Relaxed crystal structures

SiB3 (Imma), relaxed in HSE06:
{"group": "Imma", "cell": {"a": 8.34, "b": 12.528, "c": 6.195}, "sites": [["Si", "8h", 0, 0.1545, 0.0025], ["Si", "8i", 0.2299, 0.25, 0.5643], ["B", "8h", 0, 0.0691, 0.7283], ["B", "8h", 0, 0.0742, 0.2766], ["B", "16j", 0.1106, 0.1125, 0.5027], ["B", "16j", 0.1751, 0.0016, 0.3451]]}

Ga2SiTe (I-42d), relaxed in HSE06:
{"group": "I-42d", "cell": {"a": 5.924, "c": 11.848}, "sites": [["Ga", "8d", 0.2006, 0.25, 0.125], ["Si", "4a", 0, 0, 0], ["Te", "4b", 0, 0, 0.5]]}

SbSiTe3 (R-3), relaxed in HSE06:
{"group": "R-3", "cell": {"a": 7.21, "c": 23.24}, "sites": [["Sb", "6c", 0, 0, 0.1666], ["Si", "6c", 0, 0, 0.4506], ["Te", "18f", 0.0001, 0.3312, 0.5835]]}

Li2SiTe3 (Cc), relaxed in HSE06:
{"group": "Cc", "cell": {"a": 7.436, "b": 13.592, "c": 7.223, "beta": 103.47}, "sites": [["Li", "4a", 0, 0.095, 0], ["Li", "4a", 0.0299, 0.2535, 0.5185], ["Si", "4a", 0.0437, 0.4204, 0.0364], ["Te", "4a", 0.409, 0.0714, 0.1729], ["Te", "4a", 0.4036, 0.2289, 0.6384], ["Te", "4a", 0.3838, 0.4187, 0.111]]}

Na2BaSi4 (Ima2), relaxed in HSE06:
{"group": "Ima2", "cell": {"a": 9.514, "b": 18.024, "c": 8.537}, "sites": [["Na", "4a", 0, 0, 0], ["Na", "4b", 0.25, 0.1236, 0.166], ["Na", "8c", 0.0341, 0.2261, 0.5016], ["Ba", "4a", 0, 0, 0.4996], ["Ba", "4b", 0.25, 0.6674, 0.3312], ["Si", "4b", 0.25, 0.0266, 0.7777], ["Si", "4b", 0.25, 0.1182, 0.5741], ["Si", "4b", 0.25, 0.5467, 0.7245], ["Si", "4b", 0.25, 0.6353, 0.9379], ["Si", "8c", 0.1212, 0.6597, 0.7035], ["Si", "8c", 0.1222, 0.1403, 0.8103]]}
